Relaxed structures: amorphous Si56Ge24Al20 oxide

A learned potential made each cell by melting and quenching, and DFT then relaxed it at 0 K.

A cell of the glass, with its volume free (Al6Ge8O63Si19), relaxed in r2SCAN+rVV10:
96
Lattice="11.3135 0 0 0 11.3135 0 0 0 11.3135" pbc="T T T"
Al 7.92 7.904 0.657
O 3.989 10.38 0.732
O 2.821 5.256 0.831
O 9.949 4.839 0.961
Al 6.656 3.118 1.108
Ge 9.941 3.134 1.23
O 3.663 7.777 1.221
Ge 0.798 10.941 1.199
O 8.224 9.425 1.471
O 1.545 1.143 1.636
O 8.319 2.568 1.669
O 6.419 4.721 1.664
O 10.484 8.087 1.664
Al 10.328 6.34 1.779
Si 3.335 9.304 1.767
O 10.474 10.813 1.765
O 8.365 6.631 1.912
O 1.764 9.677 1.935
O 6.013 1.772 2.066
Si 9.699 9.43 2.163
Si 2.114 5.263 2.299
O 0.642 5.928 2.349
Si 7.1 5.796 2.617
Ge 7.5 1.098 2.682
O 10.775 2.671 2.7
O 2.107 3.721 2.758
Ge 4.309 7.281 2.83
Ge 1.159 2.294 2.91
O 5.992 6.923 3.049
O 3.24 5.956 3.274
O 4.009 9.011 3.269
O 9.583 9.458 3.744
O 7.753 5.076 3.922
O 1.508 1.715 4.507
O 3.526 3.572 5.352
Al 9.898 9.357 5.415
Si 7.326 4.763 5.464
O 3.799 6.896 5.522
O 5.798 5.111 5.702
O 10.031 7.658 5.736
O 7.545 3.155 5.783
Al 4.095 5.168 5.82
Ge 2.298 2.465 5.931
O 2.342 9.471 5.916
O 11.2 10.366 5.996
O 8.46 9.873 6.228
O 8.293 5.661 6.408
Ge 3.445 8.265 6.5
O 10.138 2.926 6.58
Si 1.327 10.53 6.603
O 2.031 0.733 6.705
O 1.272 3.614 6.749
Si 9.619 6.517 6.775
O 10.854 5.491 6.894
Ge 8.532 2.551 7.104
O 4.82 9.15 7.093
Si 11.135 3.966 7.314
O 8.596 0.874 7.479
Si 8.288 10.619 7.628
O 3.672 5.051 7.705
O 3.301 2.362 7.795
O 2.634 7.542 7.892
O 6.767 10.495 8.132
O 9.392 7.248 8.2
O 1.368 10.436 8.277
O 5.65 3.428 8.352
Si 5.797 9.248 8.381
Al 2.344 0.976 8.537
Si 4.073 3.582 8.491
O 8.218 3.393 8.59
O 6.577 7.844 8.641
O 9.252 9.864 8.721
Si 3.198 6.332 8.76
O 10.983 3.872 8.925
O 0.95 1.672 9.25
Si 9.723 8.399 9.272
Si 6.871 3.815 9.374
O 0.027 8.482 9.475
O 6.882 5.416 9.593
O 4.514 6.6 9.627
O 3.444 0.284 9.674
O 2.018 5.743 9.677
Si 1.099 9.646 9.709
Si 6.12 6.816 9.836
O 5.068 9.537 9.785
Si 0.178 2.804 10.037
O 3.618 3.766 10.035
O 2.546 9.15 10.226
Si 3.783 10.233 10.428
O 9.035 7.959 10.641
O 6.672 3.015 10.726
Si 2.404 4.59 10.764
O 0.595 10.74 10.792
O 10.324 2.285 11.054
O 1.162 3.622 11.057
O 6.426 7.391 11.299

A cell of the glass, with its volume free (Al8Ge8O66Si19), relaxed in r2SCAN+rVV10:
101
Lattice="11.511 0 0 0 11.511 0 0 0 11.511" pbc="T T T"
O 4.788 10.796 0.046
O 6.657 2.741 0.275
Al 10.858 3.947 0.291
O 10.017 6.762 0.255
O 1.049 7.428 0.486
O 10.997 2.345 0.822
Si 2.285 8.399 0.835
Si 7.809 3.565 1.021
Si 11.31 6.65 1.223
O 0.016 5.066 1.424
O 7.123 0.167 1.558
O 7.4 4.989 1.633
O 1.878 9.796 1.605
Ge 5.53 10.944 1.624
O 3.328 7.644 1.782
Si 10.903 1.584 2.227
O 5.774 9.32 2.211
O 9.657 0.494 2.296
O 0.756 0.684 2.266
O 8.198 2.578 2.258
O 4.519 0.473 2.557
Si 8.126 0.953 2.553
O 11.119 7.438 2.604
Ge 1.183 10.679 2.909
O 7.185 7.257 3.166
O 2.637 2.84 3.312
Ge 7.581 5.559 3.292
Si 3.241 7.152 3.326
Al 3.356 1.358 3.416
O 3.163 5.594 3.37
O 10.749 2.535 3.511
Si 6.03 8.344 3.486
O 9.157 5.077 3.901
Si 0.273 8.103 3.892
O 0.107 9.748 3.86
O 4.623 7.707 3.987
O 1.88 7.839 3.997
O 7.611 0.723 4.089
O 2.334 11.441 4.137
Al 2.72 4.246 4.3
O 6.504 4.742 4.374
Al 9.851 3.604 4.48
O 6.562 9.263 4.731
O 10.764 7.682 5.053
O 3.938 1.29 5.293
O 1.339 4.68 5.274
O 4.146 10.121 5.408
O 8.492 2.808 5.568
O 3.932 3.934 5.557
Si 3.155 11.34 5.576
Ge 7.315 1.198 5.742
Al 7.168 4.097 5.812
Si 5.69 9.933 5.899
O 6.115 2.59 6.105
O 10.652 3.653 6.096
Si 4.438 2.62 6.214
O 6.221 11.415 6.281
Si 0.454 4.507 6.557
Ge 10.562 8.366 6.623
O 10.156 10.033 6.852
O 2.386 11.42 6.949
O 11.052 1.128 7.048
O 7.644 5.222 7.015
Al 9.796 2.35 7.096
O 8.333 1.003 7.219
O 11.42 5.891 7.226
O 9.151 7.482 7.167
O 0.794 8.269 7.165
O 5.578 9.001 7.196
O 4.057 2.399 7.742
O 1.115 3.792 7.889
Si 8.17 6.449 7.896
Ge 10.852 11.205 7.981
Si 0.667 7.016 8.172
O 9.545 3.03 8.625
O 6.998 7.319 8.58
Si 6.379 8.803 8.581
O 7.515 9.954 8.633
Si 2.203 11.306 8.578
Ge 8.048 0.08 8.779
O 0.773 10.604 8.8
O 1.833 6.147 8.904
O 8.901 5.712 9.228
O 3.509 10.583 9.183
O 2.1 1.25 9.281
Ge 3.328 2.461 9.332
Si 1.338 4.624 9.278
O 11.113 7.51 9.258
O 9.695 11.443 9.307
O 6.843 3.553 9.368
Al 8.518 3.968 9.551
O 6.951 0.929 9.809
O 5.388 8.897 9.839
O 2.538 3.855 10.033
Al 10.29 6.33 10.149
O 11.45 4.765 10.218
O 4.673 2.129 10.344
Si 6.268 2.349 10.262
Si 4.19 9.79 10.436
O 3.02 8.834 10.989
O 9.01 3.889 11.37

A cell of the glass, with its volume free (Al6Ge9O65Si19), relaxed in r2SCAN+rVV10:
99
Lattice="11.1578 0 0 0 11.1578 0 0 0 11.1578" pbc="T T T"
O 4.153 3.171 0.326
O 1.247 0.22 0.45
Si 5.763 9.832 0.376
O 8.64 9.079 0.521
O 4.349 10.565 0.483
O 6.914 11.011 0.517
O 7.601 6.742 0.59
Al 9.566 6.597 0.738
Al 2.718 10.041 0.776
O 9.967 4.937 1.036
Si 8.378 10.575 1.055
O 9.459 0.575 1.177
O 2.652 6.271 1.178
O 6.022 8.749 1.615
Al 1.279 1.306 1.906
Si 4.025 2.918 1.921
Ge 7.677 8.124 1.86
O 11.046 2.46 2.088
O 2.776 1.965 2.177
Ge 10.783 4.211 2.318
O 9.359 7.387 2.323
O 2.182 9.841 2.397
O 5.354 2.164 2.489
O 3.809 4.361 2.649
Si 2.624 5.486 2.583
Al 10.027 1.146 2.732
O 1.21 4.72 2.714
O 8.222 10.055 2.674
O 0.425 0.334 3.149
Si 1.04 9.968 3.504
O 10.95 8.995 3.57
O 9.71 4.277 3.687
O 7.53 7.859 3.712
O 2.664 6.437 3.897
O 8.913 1.015 4.008
Al 9.458 8.238 3.959
Ge 5.718 1.634 4.098
Si 8.031 10.843 4.119
O 6.483 0.07 4.267
O 5.199 6.812 4.446
O 7.37 5.496 4.641
O 6.715 2.896 4.734
Si 6.736 6.968 4.843
O 1.737 9.963 4.963
O 4.318 1.342 5.086
O 8.636 9.701 5.102
O 10.828 2.627 5.291
Si 10.046 4.052 5.25
Ge 3.693 6.72 5.275
Si 7.17 4.186 5.56
O 9.683 7.532 5.73
O 10.994 5.247 5.782
O 1.097 7.555 5.979
O 3.511 8.298 6
O 8.681 3.945 6.12
Si 2.008 8.878 6.119
O 7.013 7.683 6.254
Si 10.966 6.719 6.43
Al 8.428 8.629 6.532
O 3.475 5.569 6.599
O 1.344 1.019 6.656
Si 4.454 1.398 6.702
O 6.064 4.605 6.669
Ge 10.947 1.755 6.78
O 9.775 0.518 7.123
O 6.023 1.265 7.145
O 3.789 2.813 7.122
O 3.663 0.208 7.446
Ge 4.484 4.381 7.381
O 1.714 9.64 7.521
Si 2.085 0.048 7.716
O 10.767 3.005 7.967
O 10.897 6.655 8.031
O 8.816 9.417 7.992
O 7.431 3.123 8.362
Si 9.197 10.901 8.449
Si 6.75 1.655 8.552
O 7.875 0.566 8.947
O 4.629 4.36 9.123
O 1.649 0.529 9.185
O 7.139 6.134 9.177
Si 10.707 3.484 9.505
Ge 7.63 4.449 9.505
O 5.559 1.864 9.648
Ge 0.544 6.305 9.578
O 2.274 6.574 9.641
O 10.33 10.918 9.647
O 9.326 4.304 9.781
O 0.695 4.565 9.787
Si 0.415 0.643 10.221
O 6.114 8.862 10.206
Si 5.182 3.331 10.277
O 11.049 2.169 10.416
Ge 6.339 7.118 10.444
O 10.697 7.128 10.71
O 6.58 3.991 10.84
O 4.699 6.627 10.799
Si 3.112 7.046 10.969
O 2.711 8.58 11.08

A cell of the glass, with its volume free (Al8Ge8O68Si20), relaxed in r2SCAN+rVV10:
104
Lattice="11.4939 0 0 0 11.4939 0 0 0 11.4939" pbc="T T T"
O 1.854 2.038 0.047
O 4.361 6.304 0.254
O 6.486 8.289 0.372
O 4.318 3.324 0.572
O 10.163 10.815 0.574
Si 1.585 0.698 0.883
O 9.136 8.402 0.872
Si 5.952 10.701 0.961
O 5.72 0.829 1.148
O 9.37 1.667 1.244
O 6.421 4.982 1.18
Ge 4.334 4.986 1.347
Si 7.618 8.416 1.459
Ge 4.4 1.909 1.551
O 4.675 10.013 1.661
Si 10.263 0.412 1.759
O 2.985 0.613 1.814
O 0.349 0.793 1.895
O 2.72 4.839 1.902
O 7.313 10.065 1.936
Al 6.741 5.802 2.702
O 7.417 7.406 2.664
Al 3.456 10.552 2.793
O 4.68 2.512 3.13
Al 1.604 5.25 3.09
O 4.955 5.622 3.12
O 1.165 6.924 3.088
O 9.706 11.258 3.11
O 2.133 9.497 3.212
O 0.588 3.875 3.336
Al 8.077 10.868 3.456
O 7.03 0.631 3.706
O 7.519 4.86 3.837
Si 1.17 8.326 3.859
Al 5.609 1.412 4.07
O 11.089 8.83 4.072
O 4.316 11.464 4.2
Si 11.186 3.589 4.619
O 9.976 4.611 4.586
Si 4.32 5.603 4.65
O 2.716 5.017 4.729
O 10.685 2.045 4.816
O 4.159 7.158 5.042
Si 8.492 4.919 5.089
O 8.446 9.941 5.092
O 1.645 7.98 5.401
Ge 10.21 9.466 5.415
O 5.677 2.106 5.657
O 5.115 4.727 5.676
O 8.576 6.463 5.671
O 3.571 9.574 5.738
Si 4.48 10.839 5.739
O 0.576 3.988 5.938
O 6.037 10.48 5.907
Si 3.156 8.048 5.956
O 10.931 10.94 5.995
Ge 10.179 1.034 6.122
Si 2.133 4.23 6.127
O 2.833 2.775 6.241
O 7.976 3.84 6.156
O 8.425 0.867 6.264
Ge 7.571 10.885 6.56
Ge 4.301 2.028 6.717
Al 6.342 3.993 6.684
O 9.9 8.433 6.808
O 3.962 0.343 6.917
Si 8.826 7.235 7.061
O 2.362 5.101 7.444
O 3.326 7.682 7.48
O 10.628 1.629 7.679
O 7.371 7.706 7.755
O 5.282 2.961 7.864
O 6.522 5.153 7.97
O 9.054 6.16 8.31
O 7.308 10.767 8.279
Si 7.409 6.268 8.628
O 1.428 1.596 8.948
Si 11.365 1.155 9.021
Si 2.556 5.202 9.063
Ge 3.083 8.047 9.16
O 11.414 11.041 9.249
O 4.128 4.875 9.332
O 2.032 9.42 9.336
Si 4.881 3.446 9.419
O 2.15 6.639 9.641
O 3.746 2.302 9.688
O 1.717 4.052 9.831
O 4.659 8.22 9.79
Si 7.677 10.944 9.874
Si 2.172 2.518 10.034
O 8.201 0.96 10.147
O 8.782 9.783 10.147
O 6.968 6.208 10.234
Si 0.825 10.054 10.181
O 10.74 1.931 10.297
O 6.2 3.418 10.253
O 11.271 8.932 10.746
Al 5.531 7.237 10.908
O 6.419 10.676 10.889
Ge 9.167 2.141 11.051
O 8.697 3.791 11.082
Al 7.148 4.551 11.126
Si 9.838 9.432 11.323
O 1.505 10.9 11.416

A cell of the glass, with its volume free (Al6Ge8O63Si19), relaxed in r2SCAN+rVV10:
96
Lattice="11.177 0 0 0 11.177 0 0 0 11.177" pbc="T T T"
O 9.165 3.808 0.006
O 10.191 1.359 0.144
Al 5.194 10.101 0.053
O 3.597 10.634 0.175
O 2.863 6.787 0.267
O 5.177 8.41 0.369
Si 8.869 2.21 0.455
O 10.114 6.382 0.461
O 6.866 10.408 0.473
Si 0.44 0.869 0.795
Al 6.764 7.876 0.944
O 9.917 8.96 0.93
O 4.073 4.037 1.094
Al 4.059 7.324 1.392
O 1.132 2.131 1.518
Al 9.611 5.087 1.468
O 5.729 6.465 1.616
O 0.179 10.915 1.918
O 8.511 2.237 2.019
O 11.002 4.346 2.17
Si 10.107 9.906 2.181
O 8.124 5.186 2.413
O 3.392 8.623 2.368
O 8.814 10.834 2.426
O 7.445 8.37 2.468
Si 0.811 3.206 2.701
Ge 3.772 4.376 2.738
Ge 6.53 5.581 2.949
O 3.403 6.138 2.884
Si 8.167 0.991 3.046
O 6.593 0.853 3.239
O 2.293 3.656 3.262
O 5.394 4.289 3.449
O 10.436 9.061 3.514
Ge 3.807 9.337 3.843
O 3.757 11.048 3.949
O 0.096 2.503 3.969
Si 6.903 8.321 3.955
O 1.011 7.201 4.136
O 5.656 9.416 4.106
Al 5.483 0.092 4.29
O 6.462 6.775 4.28
O 8.939 1.28 4.438
Ge 2.657 6.735 4.404
Si 0.04 8.348 4.708
Si 10.214 2.039 5.07
O 3.439 8.139 5.093
O 7.888 8.909 5.09
O 2.712 5.366 5.441
O 0.798 9.512 5.601
O 10.113 7.642 5.679
O 5.598 0.62 5.909
O 4.047 3.121 5.859
O 9.613 3.275 5.932
O 11.017 1.029 6.049
O 6.974 2.994 6.232
Si 8.869 8.486 6.276
Ge 5.435 2.217 6.472
Si 3.398 4.438 6.572
Ge 11.162 10.627 6.688
Si 8.312 3.651 6.817
O 8.111 5.262 6.792
O 9.495 9.831 6.992
O 4.625 5.229 7.262
O 8.121 7.766 7.485
O 2.258 4.094 7.676
Si 7.935 6.275 8.048
O 5.122 2.139 8.177
O 8.593 3.219 8.39
O 0.198 10.645 8.388
Si 4.956 5.861 8.716
O 6.513 6.198 8.753
O 3.227 0.266 8.947
O 4.09 7.208 8.93
Al 9.859 9.853 8.898
Si 1.511 4.614 9.034
O 0.021 3.982 9.071
O 9.076 5.872 9.134
O 1.486 6.241 9.075
Si 4.523 1.179 9.299
Ge 9.549 4.243 9.446
O 8.448 10.694 9.432
O 5.723 0.075 9.725
O 10.151 8.35 9.654
O 2.143 9.066 9.722
O 4.706 4.741 9.852
Ge 2.595 7.379 9.856
Si 2.492 10.592 10.175
O 2.263 3.947 10.304
Si 7.32 0.104 10.363
O 4.239 2.182 10.531
O 1.238 0.258 10.731
Si 3.805 3.73 10.729
O 7.641 1.653 10.751
O 7.934 7.647 10.929
Si 9.543 7.774 11.038

A cell of the glass, with its volume free (Al8Ge8O66Si19), relaxed in r2SCAN+rVV10:
101
Lattice="11.494 0 0 0 11.494 0 0 0 11.494" pbc="T T T"
Si 9.235 7.818 0.111
O 11.079 10.588 0.123
O 4.534 2.008 0.15
O 4.401 8.332 0.429
Si 3.836 9.862 0.37
O 1.628 4.624 0.487
O 1.033 8.341 0.622
O 7.942 7.123 0.766
O 8.114 10.842 1.334
Al 9.723 10.183 1.356
O 10.095 8.331 1.454
Ge 4.672 2.183 1.847
O 5.83 0.715 1.884
O 8.051 2.229 1.928
Si 1.803 5.282 1.976
O 3.304 5.986 2.045
O 3.757 10.174 1.996
Al 0.282 7.943 2.129
O 7.983 4.809 2.227
Ge 7.589 0.592 2.36
O 5.66 3.525 2.385
O 0.637 6.292 2.354
Ge 7.638 6.497 2.387
Si 7.276 3.444 2.687
O 5.96 6.819 2.684
O 3.245 1.855 2.766
O 10.24 10.834 2.842
O 1.842 4.09 3.047
Ge 4.382 6.449 3.31
O 0.519 9.065 3.436
Si 4.283 9.715 3.433
Si 2.11 2.644 3.647
O 8.648 7.172 3.624
O 0.695 1.847 3.706
O 5.858 9.893 3.806
O 3.891 8.132 3.876
O 7.829 0.319 4.072
Si 10.93 10.091 4.082
O 7.392 3.143 4.258
O 4.244 5.515 4.738
O 3.403 10.318 4.689
O 9.792 2.165 4.928
Si 11.246 1.439 4.983
Ge 9.642 7.482 5.034
O 9.922 9.189 5.015
Ge 6.712 10.904 5.029
O 11.183 6.661 5.129
O 11.311 11.315 5.092
O 2.694 2.732 5.154
Si 8.56 3.121 5.372
O 8.976 4.7 5.555
O 5.535 0.441 5.745
Al 3.382 8.639 5.665
O 1.849 8.02 6.009
Al 3.96 11.347 6.091
O 7.613 9.947 6.21
O 0.452 1.998 6.336
Al 4.881 5.801 6.32
Si 0.76 6.897 6.35
O 6.561 5.553 6.421
Si 2.055 2.121 6.532
O 8.727 7.116 6.51
O 4.672 7.56 6.529
O 1.563 5.493 6.615
Si 8.141 5.598 6.654
O 2.744 0.728 6.849
O 7.835 2.702 6.756
O 4.11 9.83 6.966
O 2.343 3.151 7.715
O 11.412 7.286 7.662
Si 2.303 4.742 7.831
O 3.957 5.159 7.753
Si 7.86 9.934 7.82
Ge 5.036 8.671 7.904
O 8.424 4.906 8.104
Si 7.709 3.429 8.225
O 7.676 11.449 8.337
O 6.691 8.927 8.386
O 9.333 9.409 8.538
O 6.206 3.581 8.749
Al 10.493 7.943 8.88
O 8.575 2.442 9.159
O 1.531 5.052 9.221
O 3.987 8.424 9.227
Al 4.995 4.663 9.282
Si 8.22 0.927 9.547
O 11.49 9.343 9.719
O 9.678 0.256 9.875
O 5.54 6.218 9.936
Si 10.069 10.234 10.113
O 3.705 4.177 10.308
O 9.915 7.138 10.325
Ge 4.315 7.281 10.536
Si 2.392 5.035 10.616
O 7.167 0.926 10.72
O 2.752 6.604 10.795
O 8.995 9.391 11.063
O 2.375 10.232 11.144
O 4.898 10.72 11.066
Si 0.896 9.609 11.211
Al 5.665 0.682 11.449
